Relaxed surfaces of FeRhNi2 (P4/mmm)

Miller indices refer to the conventional cell with roughly a = 3.7 Å, c = 3.5 Å. A slab's termination, or an adsorbate's site, needn't be the most stable one. Unless it was free, the lattice is the bulk crystal's, which may come from another functional.

A (111) slab (5 Fe, 10 Ni and 5 Rh atoms, net moment 28.2 μB), relaxed in r2SCAN:
20
Lattice="5.0845 0 0 2.5422 4.4697 0 0 0 22.7039" pbc="T T F"
Rh 2.542 0.015 7.174
Fe 5.084 0.054 7.236
Ni 3.833 2.235 7.242
Ni 6.336 2.235 7.242
Ni 1.27 0.784 9.261
Ni 3.814 0.784 9.261
Rh 2.542 3.036 9.254
Fe 5.084 3.036 9.252
Fe 2.542 1.578 11.352
Rh 5.084 1.578 11.352
Ni 3.813 3.813 11.352
Ni 6.356 3.813 11.352
Ni 3.814 2.372 13.443
Ni 6.355 2.372 13.443
Rh 2.542 0.119 13.45
Fe 5.084 0.12 13.452
Ni 1.252 0.92 15.462
Ni 3.833 0.92 15.462
Rh 2.542 3.141 15.53
Fe 5.084 3.101 15.468

A (001) slab (3 Fe, 6 Ni and 3 Rh atoms, net moment 17.1 μB), relaxed in r2SCAN with the first 4 atoms held:
12
Lattice="3.5953 0 0 0 3.5953 0 0 0 23.5306" pbc="T T F"
Fe 0 0 10.846
Rh 1.798 1.798 10.846
Ni 1.798 0 12.684
Ni 0 1.798 12.684
Rh 1.798 1.798 7.126
Fe 0 0 7.291
Ni 1.798 0 8.991
Ni 0 1.798 8.991
Fe 0 0 14.525
Rh 1.798 1.798 14.541
Ni 1.798 0 16.278
Ni 0 1.798 16.278

A (212) slab (18 Fe, 36 Ni and 18 Rh atoms, net moment 102.5 μB), relaxed in r2SCAN:
72
Lattice="5.1421 0 0 0.1145 15.2723 0 0 0 25.2318" pbc="T T F"
Ni 1.427 14.032 7.35
Rh 4.003 13.997 7.258
Ni 0.04 0.828 7.877
Fe 2.687 0.822 7.886
Fe 0.21 8.582 7.912
Ni 2.659 8.595 7.908
Ni 3.941 2.923 8.439
Rh 1.379 2.959 8.382
Ni 1.44 10.656 8.432
Rh 4.021 10.665 8.356
Fe 0.158 5.111 9
Ni 2.667 5.109 9.024
Ni 0.169 12.759 9.033
Fe 2.757 12.751 9.019
Ni 1.427 7.212 9.524
Rh 4.008 7.213 9.485
Ni 4.054 14.86 9.636
Rh 1.492 14.876 9.653
Fe 0.121 1.739 10.204
Ni 2.678 1.723 10.22
Ni 0.167 9.382 10.169
Fe 2.766 9.404 10.166
Ni 1.422 3.853 10.776
Rh 4.004 3.868 10.77
Rh 1.484 11.508 10.834
Ni 4.054 11.501 10.814
Ni 0.172 5.985 11.366
Fe 2.739 5.994 11.378
Fe 0.225 13.611 11.47
Ni 2.797 13.615 11.455
Rh 3.997 0.468 12.041
Rh 1.483 8.12 11.971
Ni 4.052 8.106 11.953
Ni 1.427 0.469 12.051
Ni 0.172 2.596 12.616
Fe 2.743 2.596 12.616
Fe 0.229 10.232 12.616
Ni 2.8 10.232 12.616
Rh 1.488 4.723 13.191
Ni 4.058 4.722 13.181
Rh 4.117 12.344 13.261
Ni 1.548 12.358 13.278
Ni 2.803 6.849 13.777
Fe 0.233 6.853 13.762
Ni 0.286 14.479 13.866
Fe 2.861 14.47 13.854
Ni 1.546 8.963 14.418
Rh 4.116 8.956 14.398
Rh 1.481 1.323 14.462
Ni 4.064 1.339 14.456
Fe 0.222 3.452 15.028
Ni 2.808 3.468 15.012
Ni 0.291 11.082 15.063
Fe 2.834 11.06 15.065
Ni 1.546 5.603 15.596
Rh 4.108 5.588 15.579
Rh 1.592 13.25 15.747
Ni 4.173 13.252 15.708
Fe 0.185 0.08 16.231
Ni 2.819 0.083 16.208
Ni 0.289 7.704 16.199
Fe 2.843 7.713 16.213
Ni 1.544 2.268 16.793
Ni 4.16 9.808 16.799
Rh 4.107 2.232 16.85
Rh 1.579 9.798 16.876
Fe 2.798 4.37 17.346
Fe 0.248 11.882 17.32
Ni 2.941 11.868 17.324
Ni 0.303 4.363 17.355
Ni 4.173 6.432 17.882
Rh 1.597 6.467 17.974
